Relaxed surfaces of Sr8NaLi2Cu2Si4Cl5 (R-3m)

Miller indices refer to the conventional cell with roughly a = 4.4 Å, c = 101.7 Å. A slab's termination, or an adsorbate's site, needn't be the most stable one. Unless it was free, the lattice is the bulk crystal's, which may come from another functional.

A (0001) slab (5 Cl, 2 Cu, 2 Li, 1 Na, 4 Si and 8 Sr atoms), relaxed in r2SCAN+rVV10 with the first 14 atoms held:
22
Lattice="4.3843 0 0 -2.1922 3.7969 0 0 0 47.2301" pbc="T T F"
Sr 0 2.531 13.466
Cl 0 0 15.423
Sr 2.192 1.266 17.381
Li 0 0 19.287
Si 0 2.531 19.286
Sr 2.192 1.266 21.191
Cl 0 0 23.146
Sr 0 2.531 25.129
Cu 0 0 27.018
Si 2.192 1.266 27.018
Sr 0 2.531 28.908
Cl 0 0 30.9
Na 2.192 1.266 32.329
Cl 0 2.531 33.759
Cl 0 0 7.959
Sr 0 2.531 9.327
Li 0 0 11.365
Si 2.192 1.266 11.582
Sr 0 0 35.753
Si 2.192 1.266 37.648
Cu 0 2.531 37.676
Sr 0 0 39.569
